Relaxed structures from a DFT study of SiH3Cl adsorbed on Si-terminated NiSi2(111)

They can include metastable forms and reference structures, such as a clean host or a free molecule. Learned potentials proposed many of the starting structures, and made any amorphous part.

A slab (ClH3Ni36Si73), relaxed in rev-vdW-DF2 with the first 54 atoms held:
113
Lattice="11.5344 0 0 -5.7672 9.9891 0 0 0 30" pbc="T T F"
Si 0 2.22 6
Si 3.845 2.22 6
Si 7.69 2.22 6
Si -1.922 5.55 6
Si 1.922 5.55 6
Si 5.767 5.55 6
Si -3.845 8.879 6
Si 0 8.879 6
Si 3.845 8.879 6
Ni 1.922 1.11 6.785
Ni 5.767 1.11 6.785
Ni 9.612 1.11 6.785
Ni 0 4.44 6.785
Ni 3.845 4.44 6.785
Ni 7.69 4.44 6.785
Ni -1.922 7.769 6.785
Ni 1.922 7.769 6.785
Ni 5.767 7.769 6.785
Si 0 0 7.57
Si 3.845 0 7.57
Si 7.69 0 7.57
Si -1.922 3.33 7.57
Si 1.922 3.33 7.57
Si 5.767 3.33 7.57
Si -3.845 6.659 7.57
Si 0 6.659 7.57
Si 3.845 6.659 7.57
Si 1.922 1.11 9.139
Si 5.767 1.11 9.139
Si 9.612 1.11 9.139
Si 0 4.44 9.139
Si 3.845 4.44 9.139
Si 7.69 4.44 9.139
Si -1.922 7.769 9.139
Si 1.922 7.769 9.139
Si 5.767 7.769 9.139
Ni 0 0 9.924
Ni 3.845 0 9.924
Ni 7.69 0 9.924
Ni -1.922 3.33 9.924
Ni 1.922 3.33 9.924
Ni 5.767 3.33 9.924
Ni -3.845 6.659 9.924
Ni 0 6.659 9.924
Ni 3.845 6.659 9.924
Si 0 2.22 10.709
Si 3.845 2.22 10.709
Si 7.69 2.22 10.709
Si -1.922 5.55 10.709
Si 1.922 5.55 10.709
Si 5.767 5.55 10.709
Si -3.845 8.879 10.709
Si 0 8.879 10.709
Si 3.845 8.879 10.709
Si -1.888 3.31 12.272
Si 1.957 3.31 12.272
Si 5.801 3.31 12.271
Si -3.811 6.64 12.271
Si 0.034 6.64 12.271
Si 3.88 6.64 12.271
Si -5.733 9.969 12.271
Si -1.888 9.969 12.271
Si 1.957 9.969 12.272
Ni 0.037 2.198 13.063
Ni 3.882 2.198 13.064
Ni 7.726 2.198 13.064
Ni -1.887 5.529 13.063
Ni 1.96 5.529 13.062
Ni 5.804 5.528 13.066
Ni -3.808 8.857 13.065
Ni 0.037 8.858 13.066
Ni 3.882 8.857 13.065
Si 1.962 1.087 13.85
Si 0.039 4.417 13.846
Si 5.807 1.087 13.852
Si 9.651 1.087 13.851
Si 3.884 4.417 13.852
Si 7.729 4.417 13.852
Si -1.884 7.746 13.852
Si 1.962 7.746 13.852
Si 5.807 7.746 13.853
Si 0.056 2.186 15.443
Si 3.902 2.187 15.443
Si 7.745 2.187 15.443
Si -1.868 5.518 15.441
Si 1.979 5.518 15.441
Si 5.823 5.517 15.446
Si -3.79 8.846 15.444
Si 0.056 8.848 15.445
Si 3.901 8.847 15.444
Ni 0.056 4.407 16.149
Ni 1.979 1.077 16.155
Ni 5.823 1.077 16.159
Ni 9.668 1.077 16.156
Ni 3.9 4.407 16.16
Ni 7.746 4.407 16.16
Ni -1.867 7.737 16.159
Ni 1.979 7.737 16.159
Ni 5.823 7.737 16.161
Si -1.865 3.296 16.88
Si 1.976 3.296 16.879
Si 5.823 3.297 16.885
Si -3.789 6.627 16.886
Si 0.055 6.627 16.877
Si 3.9 6.627 16.886
Si -5.711 9.958 16.886
Si -1.868 9.957 16.885
Si 1.979 9.957 16.885
H 1.31 5.102 19.735
H -1.139 5.104 19.759
Cl 0.085 2.479 20.018
Si 0.091 4.525 20.364
H 0.107 4.731 21.837

A slab (ClH3Ni36Si73), relaxed in rev-vdW-DF2 with the first 54 atoms held:
113
Lattice="11.5344 0 0 -5.7672 9.9891 0 0 0 30" pbc="T T F"
Si 0 2.22 6
Si 3.845 2.22 6
Si 7.69 2.22 6
Si -1.922 5.55 6
Si 1.922 5.55 6
Si 5.767 5.55 6
Si -3.845 8.879 6
Si 0 8.879 6
Si 3.845 8.879 6
Ni 1.922 1.11 6.785
Ni 5.767 1.11 6.785
Ni 9.612 1.11 6.785
Ni 0 4.44 6.785
Ni 3.845 4.44 6.785
Ni 7.69 4.44 6.785
Ni -1.922 7.769 6.785
Ni 1.922 7.769 6.785
Ni 5.767 7.769 6.785
Si 0 0 7.57
Si 3.845 0 7.57
Si 7.69 0 7.57
Si -1.922 3.33 7.57
Si 1.922 3.33 7.57
Si 5.767 3.33 7.57
Si -3.845 6.659 7.57
Si 0 6.659 7.57
Si 3.845 6.659 7.57
Si 1.922 1.11 9.139
Si 5.767 1.11 9.139
Si 9.612 1.11 9.139
Si 0 4.44 9.139
Si 3.845 4.44 9.139
Si 7.69 4.44 9.139
Si -1.922 7.769 9.139
Si 1.922 7.769 9.139
Si 5.767 7.769 9.139
Ni 0 0 9.924
Ni 3.845 0 9.924
Ni 7.69 0 9.924
Ni -1.922 3.33 9.924
Ni 1.922 3.33 9.924
Ni 5.767 3.33 9.924
Ni -3.845 6.659 9.924
Ni 0 6.659 9.924
Ni 3.845 6.659 9.924
Si 0 2.22 10.709
Si 3.845 2.22 10.709
Si 7.69 2.22 10.709
Si -1.922 5.55 10.709
Si 1.922 5.55 10.709
Si 5.767 5.55 10.709
Si -3.845 8.879 10.709
Si 0 8.879 10.709
Si 3.845 8.879 10.709
Si -1.888 3.31 12.271
Si 1.956 3.31 12.272
Si 5.801 3.31 12.272
Si -3.811 6.64 12.272
Si 0.035 6.64 12.271
Si 3.878 6.64 12.271
Si -5.733 9.97 12.272
Si -1.888 9.97 12.271
Si 1.956 9.969 12.271
Ni 0.037 2.199 13.066
Ni 3.881 2.199 13.064
Ni 7.726 2.197 13.062
Ni -1.884 5.529 13.062
Ni 1.959 5.529 13.065
Ni 5.803 5.529 13.063
Ni -3.808 8.859 13.064
Ni 0.037 8.858 13.066
Ni 3.881 8.858 13.065
Si 7.729 4.417 13.846
Si 1.962 1.087 13.852
Si 5.806 1.088 13.852
Si 9.651 1.087 13.851
Si 0.039 4.418 13.851
Si 3.884 4.417 13.851
Si -1.884 7.747 13.852
Si 1.962 7.747 13.853
Si 5.806 7.747 13.85
Si 0.056 2.188 15.445
Si 3.899 2.188 15.443
Si 7.745 2.187 15.441
Si -1.866 5.519 15.441
Si 1.978 5.519 15.444
Si 5.821 5.519 15.444
Si -3.79 8.849 15.443
Si 0.055 8.848 15.446
Si 3.899 8.847 15.444
Ni 7.745 4.408 16.148
Ni 1.978 1.079 16.159
Ni 5.823 1.079 16.16
Ni 9.667 1.077 16.159
Ni 0.056 4.409 16.159
Ni 3.9 4.408 16.157
Ni -1.868 7.737 16.16
Ni 1.977 7.738 16.161
Ni 5.822 7.738 16.156
Si -1.868 3.299 16.876
Si 1.979 3.299 16.885
Si 5.822 3.301 16.88
Si -3.792 6.627 16.879
Si 0.055 6.628 16.886
Si 3.901 6.628 16.887
Si -5.712 9.956 16.885
Si -1.868 9.958 16.885
Si 1.978 9.958 16.886
H -2.547 5.129 19.732
H 7.752 3.014 19.752
Cl 6.105 5.396 20.016
Si 7.874 4.367 20.36
H 8.06 4.272 21.832

A slab (ClH3Ni36Si73), relaxed in rev-vdW-DF2 with the first 54 atoms held:
113
Lattice="11.5344 0 0 -5.7672 9.9891 0 0 0 30" pbc="T T F"
Si 0 2.22 6
Si 3.845 2.22 6
Si 7.69 2.22 6
Si -1.922 5.55 6
Si 1.922 5.55 6
Si 5.767 5.55 6
Si -3.845 8.879 6
Si 0 8.879 6
Si 3.845 8.879 6
Ni 1.922 1.11 6.785
Ni 5.767 1.11 6.785
Ni 9.612 1.11 6.785
Ni 0 4.44 6.785
Ni 3.845 4.44 6.785
Ni 7.69 4.44 6.785
Ni -1.922 7.769 6.785
Ni 1.922 7.769 6.785
Ni 5.767 7.769 6.785
Si 0 0 7.57
Si 3.845 0 7.57
Si 7.69 0 7.57
Si -1.922 3.33 7.57
Si 1.922 3.33 7.57
Si 5.767 3.33 7.57
Si -3.845 6.659 7.57
Si 0 6.659 7.57
Si 3.845 6.659 7.57
Si 1.922 1.11 9.139
Si 5.767 1.11 9.139
Si 9.612 1.11 9.139
Si 0 4.44 9.139
Si 3.845 4.44 9.139
Si 7.69 4.44 9.139
Si -1.922 7.769 9.139
Si 1.922 7.769 9.139
Si 5.767 7.769 9.139
Ni 0 0 9.924
Ni 3.845 0 9.924
Ni 7.69 0 9.924
Ni -1.922 3.33 9.924
Ni 1.922 3.33 9.924
Ni 5.767 3.33 9.924
Ni -3.845 6.659 9.924
Ni 0 6.659 9.924
Ni 3.845 6.659 9.924
Si 0 2.22 10.709
Si 3.845 2.22 10.709
Si 7.69 2.22 10.709
Si -1.922 5.55 10.709
Si 1.922 5.55 10.709
Si 5.767 5.55 10.709
Si -3.845 8.879 10.709
Si 0 8.879 10.709
Si 3.845 8.879 10.709
Si -1.889 3.311 12.271
Si 1.956 3.311 12.271
Si 5.801 3.31 12.27
Si -3.811 6.639 12.272
Si 0.034 6.64 12.272
Si 3.878 6.639 12.271
Si -5.734 9.97 12.272
Si -1.888 9.97 12.272
Si 1.955 9.97 12.271
Ni 0.036 2.2 13.063
Ni 3.882 2.2 13.063
Ni 7.725 2.199 13.065
Ni -1.886 5.528 13.065
Ni 1.959 5.528 13.067
Ni 5.803 5.527 13.062
Ni -3.808 8.858 13.063
Ni 0.036 8.858 13.066
Ni 3.879 8.858 13.062
Si 1.962 1.088 13.847
Si 9.65 1.088 13.848
Si 5.806 7.746 13.844
Si 5.806 1.088 13.853
Si 0.038 4.418 13.853
Si 3.884 4.417 13.853
Si 7.728 4.418 13.853
Si -1.884 7.747 13.853
Si 1.961 7.747 13.854
Si 0.054 2.191 15.441
Si 3.901 2.189 15.443
Si 7.743 2.189 15.444
Si -1.868 5.518 15.445
Si 1.978 5.518 15.447
Si 5.821 5.516 15.44
Si -3.788 8.848 15.443
Si 0.054 8.848 15.447
Si 3.897 8.847 15.441
Ni 5.821 7.735 16.145
Ni 1.979 1.081 16.151
Ni 5.821 1.078 16.161
Ni 9.665 1.079 16.153
Ni 0.055 4.408 16.16
Ni 3.9 4.408 16.16
Ni 7.744 4.408 16.16
Ni -1.868 7.738 16.161
Ni 1.977 7.738 16.162
Si -1.868 3.297 16.885
Si 1.977 3.296 16.885
Si 5.822 3.299 16.884
Si -3.794 6.629 16.884
Si 0.054 6.628 16.887
Si 3.903 6.628 16.886
Si -5.71 9.959 16.863
Si -1.871 9.958 16.888
Si 1.978 9.959 16.886
H 4.525 8.654 19.616
Cl -4.127 8.715 20.041
H -0.314 0.881 20.1
Si 5.497 9.422 20.441
H 5.239 9.213 21.891

A slab (ClH3Ni36Si73), relaxed in rev-vdW-DF2 with the first 54 atoms held:
113
Lattice="11.5344 0 0 -5.7672 9.9891 0 0 0 30" pbc="T T F"
Si 0 2.22 6
Si 3.845 2.22 6
Si 7.69 2.22 6
Si -1.922 5.55 6
Si 1.922 5.55 6
Si 5.767 5.55 6
Si -3.845 8.879 6
Si 0 8.879 6
Si 3.845 8.879 6
Ni 1.922 1.11 6.785
Ni 5.767 1.11 6.785
Ni 9.612 1.11 6.785
Ni 0 4.44 6.785
Ni 3.845 4.44 6.785
Ni 7.69 4.44 6.785
Ni -1.922 7.769 6.785
Ni 1.922 7.769 6.785
Ni 5.767 7.769 6.785
Si 0 0 7.57
Si 3.845 0 7.57
Si 7.69 0 7.57
Si -1.922 3.33 7.57
Si 1.922 3.33 7.57
Si 5.767 3.33 7.57
Si -3.845 6.659 7.57
Si 0 6.659 7.57
Si 3.845 6.659 7.57
Si 1.922 1.11 9.139
Si 5.767 1.11 9.139
Si 9.612 1.11 9.139
Si 0 4.44 9.139
Si 3.845 4.44 9.139
Si 7.69 4.44 9.139
Si -1.922 7.769 9.139
Si 1.922 7.769 9.139
Si 5.767 7.769 9.139
Ni 0 0 9.924
Ni 3.845 0 9.924
Ni 7.69 0 9.924
Ni -1.922 3.33 9.924
Ni 1.922 3.33 9.924
Ni 5.767 3.33 9.924
Ni -3.845 6.659 9.924
Ni 0 6.659 9.924
Ni 3.845 6.659 9.924
Si 0 2.22 10.709
Si 3.845 2.22 10.709
Si 7.69 2.22 10.709
Si -1.922 5.55 10.709
Si 1.922 5.55 10.709
Si 5.767 5.55 10.709
Si -3.845 8.879 10.709
Si 0 8.879 10.709
Si 3.845 8.879 10.709
Si -1.888 3.31 12.272
Si 1.957 3.31 12.272
Si 5.802 3.31 12.271
Si -3.811 6.64 12.271
Si 0.034 6.64 12.271
Si 3.88 6.64 12.271
Si -5.733 9.969 12.271
Si -1.888 9.969 12.271
Si 1.957 9.969 12.272
Ni 0.037 2.198 13.063
Ni 3.883 2.198 13.064
Ni 7.727 2.199 13.064
Ni -1.886 5.529 13.063
Ni 1.961 5.529 13.062
Ni 5.805 5.528 13.066
Ni -3.808 8.857 13.065
Ni 0.037 8.858 13.066
Ni 3.882 8.857 13.065
Si 0.04 4.417 13.846
Si 1.962 1.087 13.85
Si 5.807 1.087 13.852
Si 9.652 1.087 13.851
Si 3.885 4.417 13.852
Si 7.73 4.417 13.852
Si -1.883 7.746 13.852
Si 1.963 7.746 13.851
Si 5.807 7.746 13.853
Si 0.056 2.186 15.443
Si 3.902 2.187 15.443
Si 7.745 2.187 15.443
Si -1.867 5.518 15.441
Si 1.98 5.518 15.441
Si 5.823 5.517 15.446
Si -3.789 8.847 15.444
Si 0.056 8.848 15.445
Si 3.902 8.847 15.444
Ni 0.057 4.407 16.148
Ni 1.979 1.077 16.156
Ni 5.824 1.077 16.16
Ni 9.668 1.077 16.156
Ni 3.901 4.407 16.16
Ni 7.747 4.407 16.16
Ni -1.867 7.737 16.159
Ni 1.98 7.737 16.159
Ni 5.824 7.737 16.161
Si -1.864 3.296 16.88
Si 1.977 3.296 16.879
Si 5.823 3.297 16.886
Si -3.788 6.627 16.886
Si 0.056 6.627 16.876
Si 3.9 6.627 16.885
Si -5.711 9.958 16.887
Si -1.867 9.958 16.885
Si 1.98 9.958 16.885
H -1.173 5.089 19.739
H 1.276 5.14 19.739
Cl 0.107 2.491 20.021
Si 0.064 4.539 20.359
H 0.058 4.752 21.83

A slab (ClH3Ni36Si73), relaxed in rev-vdW-DF2 with the first 54 atoms held:
113
Lattice="11.5344 0 0 -5.7672 9.9891 0 0 0 30" pbc="T T F"
Si 0 2.22 6
Si 3.845 2.22 6
Si 7.69 2.22 6
Si -1.922 5.55 6
Si 1.922 5.55 6
Si 5.767 5.55 6
Si -3.845 8.879 6
Si 0 8.879 6
Si 3.845 8.879 6
Ni 1.922 1.11 6.785
Ni 5.767 1.11 6.785
Ni 9.612 1.11 6.785
Ni 0 4.44 6.785
Ni 3.845 4.44 6.785
Ni 7.69 4.44 6.785
Ni -1.922 7.769 6.785
Ni 1.922 7.769 6.785
Ni 5.767 7.769 6.785
Si 0 0 7.57
Si 3.845 0 7.57
Si 7.69 0 7.57
Si -1.922 3.33 7.57
Si 1.922 3.33 7.57
Si 5.767 3.33 7.57
Si -3.845 6.659 7.57
Si 0 6.659 7.57
Si 3.845 6.659 7.57
Si 1.922 1.11 9.139
Si 5.767 1.11 9.139
Si 9.612 1.11 9.139
Si 0 4.44 9.139
Si 3.845 4.44 9.139
Si 7.69 4.44 9.139
Si -1.922 7.769 9.139
Si 1.922 7.769 9.139
Si 5.767 7.769 9.139
Ni 0 0 9.924
Ni 3.845 0 9.924
Ni 7.69 0 9.924
Ni -1.922 3.33 9.924
Ni 1.922 3.33 9.924
Ni 5.767 3.33 9.924
Ni -3.845 6.659 9.924
Ni 0 6.659 9.924
Ni 3.845 6.659 9.924
Si 0 2.22 10.709
Si 3.845 2.22 10.709
Si 7.69 2.22 10.709
Si -1.922 5.55 10.709
Si 1.922 5.55 10.709
Si 5.767 5.55 10.709
Si -3.845 8.879 10.709
Si 0 8.879 10.709
Si 3.845 8.879 10.709
Si -1.888 3.31 12.272
Si 1.957 3.31 12.271
Si 5.801 3.31 12.271
Si -3.811 6.64 12.272
Si 0.035 6.64 12.271
Si 3.878 6.64 12.271
Si -5.733 9.969 12.271
Si -1.888 9.969 12.272
Si 1.957 9.968 12.271
Ni 0.037 2.198 13.064
Ni 3.882 2.198 13.066
Ni 7.726 2.197 13.062
Ni -1.885 5.529 13.063
Ni 1.96 5.529 13.065
Ni 5.803 5.529 13.063
Ni -3.808 8.858 13.064
Ni 0.037 8.858 13.065
Ni 3.882 8.858 13.066
Si 0.04 4.417 13.85
Si 7.729 4.417 13.846
Si 1.962 1.087 13.852
Si 5.807 1.087 13.852
Si 9.652 1.087 13.852
Si 3.884 4.417 13.851
Si -1.883 7.747 13.851
Si 1.962 7.746 13.853
Si 5.807 7.746 13.852
Si 0.057 2.187 15.443
Si 3.9 2.187 15.445
Si 7.745 2.186 15.441
Si -1.866 5.518 15.443
Si 1.978 5.518 15.444
Si 5.822 5.518 15.441
Si -3.789 8.848 15.443
Si 0.056 8.847 15.444
Si 3.901 8.847 15.446
Ni 7.745 4.407 16.149
Ni 1.978 1.077 16.159
Ni 5.823 1.077 16.159
Ni 9.668 1.078 16.16
Ni 0.057 4.407 16.155
Ni 3.9 4.408 16.159
Ni -1.866 7.737 16.157
Ni 1.978 7.737 16.161
Ni 5.823 7.737 16.16
Si -1.866 3.3 16.878
Si 1.977 3.298 16.885
Si 5.823 3.298 16.877
Si -3.787 6.626 16.881
Si 0.054 6.626 16.887
Si 3.901 6.627 16.886
Si -5.711 9.957 16.886
Si -1.867 9.956 16.885
Si 1.978 9.958 16.886
H 7.772 2.953 19.726
H 6.544 5.072 19.764
Cl -2.104 5.325 20.02
Si 7.662 4.294 20.363
H 7.492 4.17 21.835
